Relaxed surfaces of La4RuNi3Si4 (Pmm2)

Miller indices refer to the conventional cell with roughly a = 4.2 Å, b = 4.2 Å, c = 14.1 Å. A slab's termination, or an adsorbate's site, needn't be the most stable one. Unless it was free, the lattice is the bulk crystal's, which may come from another functional.

A (112) slab (16 La, 12 Ni, 4 Ru and 16 Si atoms), relaxed in RPBE with the first 24 atoms held:
48
Lattice="6.0212 0 0 -0.0275 15.3582 0 0 0 24.9173" pbc="T T F"
Si 1.526 0.392 10.597
Si 3.024 4.214 10.59
Si 1.512 8.146 10.629
Si 3.011 11.931 10.606
La 4.537 1.454 11.05
La 0.014 5.319 11.06
La 4.523 9.15 11.057
La 0 12.977 11.051
Ni 1.526 2.573 11.527
Ni 1.512 10.3 11.547
Ni 3.011 14.125 11.541
Ru 3.024 6.487 11.558
Si 0.028 3.034 13.359
Si 4.537 6.965 13.398
Si 0.014 10.751 13.375
Si 4.523 14.57 13.366
La 1.54 0.274 13.819
La 3.038 4.138 13.83
La 1.526 7.969 13.826
La 3.024 11.797 13.821
Ni 4.55 1.393 14.296
Ru 0.028 5.307 14.328
Ni 4.537 9.12 14.316
Ni 0.014 12.944 14.31
Si 4.533 1.571 8.026
Si 5.858 5.461 7.986
Si 4.64 9.351 7.964
Si -0.014 13.133 8.01
La 1.594 10.363 8.228
La 1.545 2.585 8.326
La 2.928 6.526 8.339
La 2.967 14.13 8.294
Ru 0.2 7.716 8.631
Ni 4.458 3.78 8.692
Ni 4.501 11.514 8.729
Ni 0.022 15.331 8.725
Si 3.235 1.978 16.127
Si 1.468 5.744 16.176
Si 3.195 9.572 16.174
Si 1.381 13.458 16.161
La 0.133 10.634 16.459
La 4.417 14.479 16.452
La 0.237 2.952 16.552
La 4.483 6.619 16.558
Ni 1.758 0.301 16.738
Ni 2.908 11.794 16.695
Ni 1.75 7.911 16.789
Ru 2.84 4.098 17.074

A (112) slab (16 La, 12 Ni, 4 Ru and 16 Si atoms), relaxed in RPBE with the first 24 atoms held:
48
Lattice="6.0212 0 0 -0.0275 15.3582 0 0 0 24.9173" pbc="T T F"
Ru 2.84 4.098 6.593
Ni 1.758 0.301 6.929
Ni 1.75 7.911 6.878
Ni 2.908 11.794 6.972
La 0.237 2.952 7.115
La 4.483 6.619 7.11
La 0.133 10.634 7.209
La 4.417 14.479 7.215
Si 3.235 1.978 7.54
Si 1.468 5.744 7.491
Si 3.195 9.572 7.493
Si 1.381 13.458 7.506
Ru 0.028 5.307 9.34
Ni 4.55 1.393 9.371
Ni 4.537 9.12 9.351
Ni 0.014 12.944 9.357
La 1.54 0.274 9.848
La 3.038 4.138 9.838
La 1.526 7.969 9.841
La 3.024 11.797 9.846
Si 0.028 3.034 10.308
Si 4.537 6.965 10.269
Si 0.014 10.751 10.292
Si 4.523 14.57 10.301
Ru 2.984 6.515 12.133
Ni 1.532 2.593 12.183
Ni 1.509 10.314 12.169
Ni 3.024 14.115 12.153
La 4.55 1.432 12.538
La 0.019 12.964 12.526
La 0.032 5.325 12.573
La 4.526 9.147 12.611
Si 1.56 0.378 13.104
Si 3.042 4.243 13.121
Si 1.504 8.179 13.132
Si 3.004 11.931 13.136
Ni 4.522 11.521 14.943
Ni 0.031 15.339 14.919
Ni 4.468 3.784 14.972
Ru 0.183 7.725 15.09
La 1.55 2.586 15.333
La 2.93 6.536 15.368
La 2.996 14.134 15.391
La 1.577 10.375 15.493
Si 4.534 1.572 15.591
Si 0.015 13.144 15.605
Si 5.856 5.46 15.675
Si 4.619 9.364 15.723

A (112) slab with H added as an adsorbate (1 H, 16 La, 12 Ni, 4 Ru and 16 Si atoms), relaxed in RPBE with the first 24 atoms held:
49
Lattice="6.0212 0 0 -0.0275 15.3582 0 0 0 24.9173" pbc="T T F"
Si 5.858 5.461 6.736
Si 4.64 9.351 6.714
Si 4.533 1.571 6.776
Si -0.014 13.133 6.76
La 1.594 10.363 6.978
La 2.967 14.13 7.044
La 1.545 2.585 7.076
La 2.928 6.526 7.089
Ni 4.458 3.78 7.442
Ru 0.2 7.716 7.381
Ni 4.501 11.514 7.479
Ni 0.022 15.331 7.475
Si 1.526 0.392 9.347
Si 3.024 4.214 9.34
Si 1.512 8.146 9.379
Si 3.011 11.931 9.356
La 4.537 1.454 9.8
La 0.014 5.319 9.81
La 4.523 9.15 9.807
La 0 12.977 9.801
Ni 1.526 2.573 10.277
Ru 3.024 6.487 10.308
Ni 1.512 10.3 10.297
Ni 3.011 14.125 10.291
Si 0.075 3.036 12.143
Si 0.011 10.745 12.128
Si 4.556 14.581 12.084
Si 4.463 7.008 12.165
La 1.569 0.279 12.564
La 1.466 7.974 12.591
La 3.032 11.817 12.562
La 3.058 4.124 12.681
Ni 4.63 1.39 13.089
Ru 5.899 5.327 13.087
Ni 4.59 9.109 13.134
Ni 5.986 12.926 13.073
Si 1.479 13.37 14.843
Si 3.263 1.922 14.919
Si 1.359 5.761 14.914
Si 3.12 9.601 14.874
La 4.511 14.435 15.244
La 0.277 2.929 15.349
La 4.399 6.68 15.338
La 0.12 10.676 15.296
Ni 1.789 0.218 15.462
Ni 1.742 7.907 15.563
Ni 3.091 11.811 15.559
Ru 2.755 4.078 15.772
H 4.43 12.192 16.386

A (112) slab with H added as an adsorbate (1 H, 16 La, 12 Ni, 4 Ru and 16 Si atoms), relaxed in RPBE with the first 24 atoms held:
49
Lattice="6.0212 0 0 -0.0275 15.3582 0 0 0 24.9173" pbc="T T F"
Ru 2.84 4.098 6.593
Ni 1.758 0.301 6.929
Ni 1.75 7.911 6.878
Ni 2.908 11.794 6.972
La 0.237 2.952 7.115
La 4.483 6.619 7.11
La 0.133 10.634 7.209
La 4.417 14.479 7.215
Si 3.235 1.978 7.54
Si 1.468 5.744 7.491
Si 3.195 9.572 7.493
Si 1.381 13.458 7.506
Ru 0.028 5.307 9.34
Ni 4.55 1.393 9.371
Ni 4.537 9.12 9.351
Ni 0.014 12.944 9.357
La 1.54 0.274 9.848
La 3.038 4.138 9.838
La 1.526 7.969 9.841
La 3.024 11.797 9.846
Si 0.028 3.034 10.308
Si 4.537 6.965 10.269
Si 0.014 10.751 10.292
Si 4.523 14.57 10.301
Ru 2.981 6.508 12.121
Ni 1.532 2.587 12.168
Ni 1.502 10.305 12.178
Ni 3.035 14.109 12.165
La 4.539 1.434 12.522
La -0.006 12.957 12.543
La 0.023 5.314 12.574
La 4.513 9.141 12.61
Si 1.547 0.367 13.087
Si 3.031 4.234 13.119
Si 1.501 8.163 13.132
Si 2.978 11.938 13.161
Ni 0.06 15.303 14.939
Ni 4.446 3.752 14.973
Ni 4.497 11.493 14.957
Ru 0.178 7.689 15.088
La 1.533 2.555 15.31
La 2.908 6.513 15.373
La 2.927 14.135 15.423
La 1.577 10.342 15.479
Si 4.532 1.524 15.558
Si 5.96 13.12 15.639
Si 5.823 5.431 15.677
Si 4.626 9.331 15.719
H 1.163 12.647 16.602

A (112) slab with H added as an adsorbate (1 H, 16 La, 12 Ni, 4 Ru and 16 Si atoms), relaxed in RPBE with the first 24 atoms held:
49
Lattice="6.0212 0 0 -0.0275 15.3582 0 0 0 24.9173" pbc="T T F"
Ru 2.84 4.098 6.593
Ni 1.758 0.301 6.929
Ni 1.75 7.911 6.878
Ni 2.908 11.794 6.972
La 0.237 2.952 7.115
La 4.483 6.619 7.11
La 0.133 10.634 7.209
La 4.417 14.479 7.215
Si 3.235 1.978 7.54
Si 1.468 5.744 7.491
Si 3.195 9.572 7.493
Si 1.381 13.458 7.506
Ru 0.028 5.307 9.34
Ni 4.55 1.393 9.371
Ni 4.537 9.12 9.351
Ni 0.014 12.944 9.357
La 1.54 0.274 9.848
La 3.038 4.138 9.838
La 1.526 7.969 9.841
La 3.024 11.797 9.846
Si 0.028 3.034 10.308
Si 4.537 6.965 10.269
Si 0.014 10.751 10.292
Si 4.523 14.57 10.301
Ru 2.95 6.548 12.144
Ni 3.027 14.112 12.145
Ni 1.547 2.592 12.181
Ni 1.494 10.29 12.182
La 4.553 1.436 12.535
La 0.058 5.316 12.535
La 0.019 12.95 12.525
La 4.488 9.15 12.575
Si 1.565 0.368 13.092
Si 3.065 4.256 13.109
Si 2.993 11.93 13.125
Si 1.441 8.173 13.223
Ni 4.509 11.522 14.93
Ni 0.032 15.33 14.912
Ni 4.493 3.757 14.962
La 1.558 2.554 15.307
Ru 0.263 7.726 15.292
La 2.999 6.504 15.356
La 2.989 14.151 15.383
La 1.644 10.456 15.548
Si 4.537 1.553 15.596
Si 5.868 5.441 15.589
Si 0.005 13.135 15.606
Si 4.68 9.367 15.652
H 1.286 8.102 16.591

A (112) slab with CO added as an adsorbate (1 C, 16 La, 12 Ni, 1 O, 4 Ru and 16 Si atoms), relaxed in RPBE with the first 24 atoms held:
50
Lattice="6.0212 0 0 -0.0275 15.3582 0 0 0 24.9173" pbc="T T F"
Si 5.858 5.461 6.736
Si 4.64 9.351 6.714
Si 4.533 1.571 6.776
Si -0.014 13.133 6.76
La 1.594 10.363 6.978
La 2.967 14.13 7.044
La 1.545 2.585 7.076
La 2.928 6.526 7.089
Ni 4.458 3.78 7.442
Ru 0.2 7.716 7.381
Ni 4.501 11.514 7.479
Ni 0.022 15.331 7.475
Si 1.526 0.392 9.347
Si 3.024 4.214 9.34
Si 1.512 8.146 9.379
Si 3.011 11.931 9.356
La 4.537 1.454 9.8
La 0.014 5.319 9.81
La 4.523 9.15 9.807
La 0 12.977 9.801
Ni 1.526 2.573 10.277
Ru 3.024 6.487 10.308
Ni 1.512 10.3 10.297
Ni 3.011 14.125 10.291
Si 0.035 3.059 12.138
Si -0.014 10.758 12.086
Si 4.529 14.589 12.077
Si 4.526 6.934 12.199
La 1.543 0.321 12.538
La 3.042 4.165 12.518
La 1.511 7.978 12.602
La 3.012 11.843 12.56
Ni 4.644 1.375 13.11
Ni 4.622 9.082 13.106
Ni 5.936 12.92 13.106
Ru 5.94 5.266 13.262
Si 3.215 2.019 14.864
Si 3.192 9.628 14.892
Si 1.357 13.491 14.876
Si 1.487 5.77 14.979
La 0.112 10.667 15.217
La 4.393 14.518 15.2
Ni 1.695 0.342 15.411
La 0.212 2.966 15.362
Ni 1.629 8.013 15.38
Ni 2.908 11.852 15.418
La 4.45 6.707 15.467
Ru 2.978 4.194 15.932
C 3.071 4.774 17.719
O 3.068 5.062 18.864

A (112) slab with CO added as an adsorbate (1 C, 16 La, 12 Ni, 1 O, 4 Ru and 16 Si atoms), relaxed in RPBE with the first 24 atoms held:
50
Lattice="6.0212 0 0 -0.0275 15.3582 0 0 0 24.9173" pbc="T T F"
Si 5.858 5.461 6.736
Si 4.64 9.351 6.714
Si 4.533 1.571 6.776
Si -0.014 13.133 6.76
La 1.594 10.363 6.978
La 2.967 14.13 7.044
La 1.545 2.585 7.076
La 2.928 6.526 7.089
Ni 4.458 3.78 7.442
Ru 0.2 7.716 7.381
Ni 4.501 11.514 7.479
Ni 0.022 15.331 7.475
Si 1.526 0.392 9.347
Si 3.024 4.214 9.34
Si 1.512 8.146 9.379
Si 3.011 11.931 9.356
La 4.537 1.454 9.8
La 0.014 5.319 9.81
La 4.523 9.15 9.807
La 0 12.977 9.801
Ni 1.526 2.573 10.277
Ru 3.024 6.487 10.308
Ni 1.512 10.3 10.297
Ni 3.011 14.125 10.291
Si 0.022 3.058 12.14
Si -0.013 10.761 12.086
Si 4.523 14.597 12.08
Si 4.543 6.908 12.217
La 1.541 0.323 12.537
La 3 4.179 12.453
La 1.509 7.98 12.601
La 3.008 11.853 12.552
Ni 4.651 1.374 13.111
Ni 4.612 9.081 13.092
Ni 5.924 12.93 13.105
Ru 5.848 5.191 13.376
Si 3.226 2.018 14.849
Si 1.52 5.754 14.948
Si 3.177 9.65 14.875
Si 1.344 13.495 14.875
La 0.103 10.671 15.206
La 4.377 14.508 15.213
Ni 1.695 0.353 15.402
La 0.246 2.958 15.399
Ni 1.65 8.003 15.387
Ni 2.889 11.861 15.421
La 4.499 6.794 15.489
Ru 3.194 4.257 15.771
C 3.316 4.544 17.617
O 3.316 4.661 18.793

A (112) slab (16 La, 12 Ni, 4 Ru and 16 Si atoms), relaxed in RPBE with the first 24 atoms held:
48
Lattice="6.0212 0 0 -0.0275 15.3582 0 0 0 24.9173" pbc="T T F"
Si 5.858 5.461 6.736
Si 4.64 9.351 6.714
Si 4.533 1.571 6.776
Si -0.014 13.133 6.76
La 1.594 10.363 6.978
La 2.967 14.13 7.044
La 1.545 2.585 7.076
La 2.928 6.526 7.089
Ni 4.458 3.78 7.442
Ru 0.2 7.716 7.381
Ni 4.501 11.514 7.479
Ni 0.022 15.331 7.475
Si 1.526 0.392 9.347
Si 3.024 4.214 9.34
Si 1.512 8.146 9.379
Si 3.011 11.931 9.356
La 4.537 1.454 9.8
La 0.014 5.319 9.81
La 4.523 9.15 9.807
La 0 12.977 9.801
Ni 1.526 2.573 10.277
Ru 3.024 6.487 10.308
Ni 1.512 10.3 10.297
Ni 3.011 14.125 10.291
Si 0.066 3.034 12.138
Si -0.005 10.752 12.093
Si 4.539 14.584 12.08
Si 4.495 6.983 12.161
La 1.548 0.295 12.552
La 1.499 7.99 12.602
La 3.021 11.825 12.566
La 3.066 4.136 12.661
Ni 4.637 1.38 13.116
Ru 5.932 5.307 13.097
Ni 4.63 9.086 13.124
Ni 5.945 12.912 13.116
Si 3.265 1.964 14.926
Si 1.384 5.765 14.917
Si 3.21 9.59 14.915
Si 1.368 13.462 14.898
La 0.152 10.634 15.217
La 4.41 14.471 15.202
La 0.264 2.936 15.344
La 4.414 6.635 15.363
Ni 2.912 11.812 15.43
Ni 1.746 0.303 15.459
Ni 1.748 7.928 15.531
Ru 2.833 4.14 15.767
